Relaxed structures from a DFT study of atomic H adsorbed on Si-terminated tetragonal MoSi2(112) precovered with 4.8 Si per nm²

They can include metastable forms and reference structures, such as a clean host or a free molecule. Learned potentials proposed many of the starting structures, and made any amorphous part.

A slab (HMo24Si66), relaxed in rev-vdW-DF2 with the first 48 atoms held:
91
Lattice="12.8556 0 0 -3.222 9.6417 0 0 0 25" pbc="T T F"
Si 3.178 3.18 6
Si 9.606 3.18 6
Si -0.039 6.394 6
Si 6.389 6.394 6
Si 3.172 9.608 6
Si 9.6 9.608 6
Si 5.609 2.397 6.673
Si 12.036 2.397 6.673
Si 2.392 5.611 6.673
Si 8.82 5.611 6.673
Si -0.825 8.825 6.673
Si 5.603 8.825 6.673
Mo 1.581 1.583 7.321
Mo 8.009 1.583 7.321
Mo 4.793 4.797 7.321
Mo 11.22 4.797 7.321
Mo 1.576 8.011 7.321
Mo 8.004 8.011 7.321
Si 3.982 0.769 7.968
Si 10.41 0.769 7.968
Si 0.765 3.983 7.968
Si 7.193 3.983 7.968
Si 3.977 7.197 7.968
Si 10.404 7.197 7.968
Si 3.196 3.199 8.641
Si 9.624 3.199 8.641
Si -0.02 6.413 8.641
Si 6.407 6.413 8.641
Si 3.191 9.627 8.641
Si 9.619 9.627 8.641
Mo 5.597 2.385 9.289
Mo 12.024 2.385 9.289
Mo 2.38 5.599 9.289
Mo 8.808 5.599 9.289
Mo -0.836 8.813 9.289
Mo 5.591 8.813 9.289
Si 1.57 1.571 9.937
Si 7.997 1.571 9.937
Si 4.781 4.785 9.937
Si 11.209 4.785 9.937
Si 1.564 7.999 9.937
Si 7.992 7.999 9.937
Si 4 0.787 10.609
Si 10.428 0.787 10.609
Si 0.784 4.001 10.609
Si 7.212 4.001 10.609
Si 3.995 7.215 10.609
Si 10.423 7.215 10.609
Mo 3.202 3.172 11.264
Mo 9.61 3.177 11.267
Mo -0.031 6.411 11.324
Mo 6.402 6.403 11.314
Mo 3.176 9.621 11.276
Mo 9.604 9.627 11.258
Si 2.39 5.58 11.911
Si 8.816 5.596 11.912
Si -0.841 8.841 11.897
Si 5.58 8.825 11.912
Si 5.608 2.369 11.959
Si 12.03 2.371 11.957
Si 1.563 1.564 12.543
Si 7.99 1.55 12.549
Si 4.821 4.804 12.528
Si 11.246 4.805 12.56
Si 8.02 8.025 12.64
Si 1.588 8.017 12.651
Mo 3.98 0.807 13.194
Mo 10.406 0.793 13.182
Mo 0.832 3.992 13.214
Mo 3.99 7.205 13.181
Mo 10.419 7.271 13.154
Mo 7.295 4.01 13.272
Si 9.649 3.18 13.766
Si 3.206 3.26 13.777
Si 9.579 9.6 13.839
Si 0.006 6.35 13.925
Si 6.469 6.365 13.9
Si 3.158 9.566 13.864
Si 9.063 5.619 14.488
Si -0.612 8.641 14.453
Si 5.861 8.601 14.462
Si 2.367 5.763 14.599
Si 1.052 1.951 14.945
Si 7.487 1.957 14.961
Si 4.948 4.625 14.979
Si 11.301 4.534 15.107
Si 5.041 2.012 15.187
Si 11.463 2.023 15.199
Si 2.998 0.812 15.913
Si 9.446 0.797 15.891
H 2.204 5.645 16.095

A slab (HMo24Si66), relaxed in rev-vdW-DF2 with the first 48 atoms held:
91
Lattice="12.8556 0 0 -3.222 9.6417 0 0 0 25" pbc="T T F"
Si 3.178 3.18 6
Si 9.606 3.18 6
Si -0.039 6.394 6
Si 6.389 6.394 6
Si 3.172 9.608 6
Si 9.6 9.608 6
Si 5.609 2.397 6.673
Si 12.036 2.397 6.673
Si 2.392 5.611 6.673
Si 8.82 5.611 6.673
Si -0.825 8.825 6.673
Si 5.603 8.825 6.673
Mo 1.581 1.583 7.321
Mo 8.009 1.583 7.321
Mo 4.793 4.797 7.321
Mo 11.22 4.797 7.321
Mo 1.576 8.011 7.321
Mo 8.004 8.011 7.321
Si 3.982 0.769 7.968
Si 10.41 0.769 7.968
Si 0.765 3.983 7.968
Si 7.193 3.983 7.968
Si 3.977 7.197 7.968
Si 10.404 7.197 7.968
Si 3.196 3.199 8.641
Si 9.624 3.199 8.641
Si -0.02 6.413 8.641
Si 6.407 6.413 8.641
Si 3.191 9.627 8.641
Si 9.619 9.627 8.641
Mo 5.597 2.385 9.289
Mo 12.024 2.385 9.289
Mo 2.38 5.599 9.289
Mo 8.808 5.599 9.289
Mo -0.836 8.813 9.289
Mo 5.591 8.813 9.289
Si 1.57 1.571 9.937
Si 7.997 1.571 9.937
Si 4.781 4.785 9.937
Si 11.209 4.785 9.937
Si 1.564 7.999 9.937
Si 7.992 7.999 9.937
Si 4 0.787 10.609
Si 10.428 0.787 10.609
Si 0.784 4.001 10.609
Si 7.212 4.001 10.609
Si 3.995 7.215 10.609
Si 10.423 7.215 10.609
Mo 3.181 3.18 11.27
Mo 9.627 3.19 11.274
Mo -0.027 6.401 11.3
Mo 6.396 6.402 11.315
Mo 3.178 9.631 11.255
Mo 9.605 9.614 11.266
Si 2.382 5.601 11.935
Si 8.813 5.578 11.903
Si -0.833 8.827 11.895
Si 5.586 8.836 11.886
Si 5.612 2.375 11.956
Si 12.036 2.374 11.967
Si 8.006 1.555 12.539
Si 1.572 1.536 12.554
Si 4.812 4.809 12.557
Si 11.22 4.844 12.584
Si 1.582 8.013 12.666
Si 7.998 7.998 12.657
Mo 3.992 7.272 13.139
Mo 3.998 0.807 13.178
Mo 10.42 0.774 13.177
Mo 7.288 3.993 13.248
Mo 10.428 7.244 13.181
Mo 0.852 3.998 13.293
Si 3.228 3.198 13.763
Si 9.654 3.179 13.811
Si 3.154 9.59 13.836
Si 9.601 9.579 13.832
Si 0.032 6.353 13.863
Si 6.352 6.321 13.963
Si 8.758 5.85 14.414
Si 5.821 8.618 14.421
Si -0.508 8.581 14.452
Si 2.655 5.634 14.57
Si 7.487 1.924 14.949
Si -1.175 4.021 14.926
Si 1.169 1.843 14.981
Si 4.874 4.512 15.126
Si 5.08 2.032 15.187
Si 11.542 1.701 15.324
Si 3.116 0.721 15.918
Si 9.399 0.747 15.91
H -1.442 4.947 16.079

A slab (HMo24Si66), relaxed in rev-vdW-DF2 with the first 48 atoms held:
91
Lattice="12.8556 0 0 -3.222 9.6417 0 0 0 25" pbc="T T F"
Si 3.178 3.18 6
Si 9.606 3.18 6
Si -0.039 6.394 6
Si 6.389 6.394 6
Si 3.172 9.608 6
Si 9.6 9.608 6
Si 5.609 2.397 6.673
Si 12.036 2.397 6.673
Si 2.392 5.611 6.673
Si 8.82 5.611 6.673
Si -0.825 8.825 6.673
Si 5.603 8.825 6.673
Mo 1.581 1.583 7.321
Mo 8.009 1.583 7.321
Mo 4.793 4.797 7.321
Mo 11.22 4.797 7.321
Mo 1.576 8.011 7.321
Mo 8.004 8.011 7.321
Si 3.982 0.769 7.968
Si 10.41 0.769 7.968
Si 0.765 3.983 7.968
Si 7.193 3.983 7.968
Si 3.977 7.197 7.968
Si 10.404 7.197 7.968
Si 3.196 3.199 8.641
Si 9.624 3.199 8.641
Si -0.02 6.413 8.641
Si 6.407 6.413 8.641
Si 3.191 9.627 8.641
Si 9.619 9.627 8.641
Mo 5.597 2.385 9.289
Mo 12.024 2.385 9.289
Mo 2.38 5.599 9.289
Mo 8.808 5.599 9.289
Mo -0.836 8.813 9.289
Mo 5.591 8.813 9.289
Si 1.57 1.571 9.937
Si 7.997 1.571 9.937
Si 4.781 4.785 9.937
Si 11.209 4.785 9.937
Si 1.564 7.999 9.937
Si 7.992 7.999 9.937
Si 4 0.787 10.609
Si 10.428 0.787 10.609
Si 0.784 4.001 10.609
Si 7.212 4.001 10.609
Si 3.995 7.215 10.609
Si 10.423 7.215 10.609
Mo 3.194 3.171 11.265
Mo 9.627 3.179 11.275
Mo -0.019 6.403 11.326
Mo 6.399 6.419 11.332
Mo 3.176 9.632 11.271
Mo 9.6 9.625 11.266
Si 12.039 2.377 11.948
Si 2.386 5.596 11.918
Si 8.813 5.592 11.93
Si -0.851 8.813 11.899
Si 5.59 8.839 11.924
Si 5.606 2.373 11.963
Si 1.58 1.542 12.477
Si -1.602 4.816 12.544
Si 7.998 1.558 12.568
Si 4.824 4.808 12.552
Si 1.586 8.018 12.625
Si 8.008 8.031 12.656
Mo 3.971 7.251 13.145
Mo 3.961 0.787 13.205
Mo 0.863 3.931 13.205
Mo 7.278 3.99 13.214
Mo 10.404 7.241 13.152
Mo 10.44 0.85 13.25
Si 3.234 3.245 13.754
Si 9.599 3.232 13.784
Si 3.135 9.585 13.849
Si 9.581 9.567 13.87
Si -0.032 6.266 14.034
Si 6.399 6.324 13.964
Si -0.558 8.556 14.421
Si 2.428 5.719 14.51
Si 8.857 5.722 14.532
Si 5.793 8.567 14.481
Si 11.916 2.495 14.734
Si 1.349 1.817 14.891
Si 7.318 2.024 14.952
Si 4.682 4.767 15.11
Si 4.944 2.063 15.214
Si 11.113 4.809 15.179
Si 9.291 0.899 15.615
Si 3.12 0.64 15.995
H 9.982 1.045 16.936
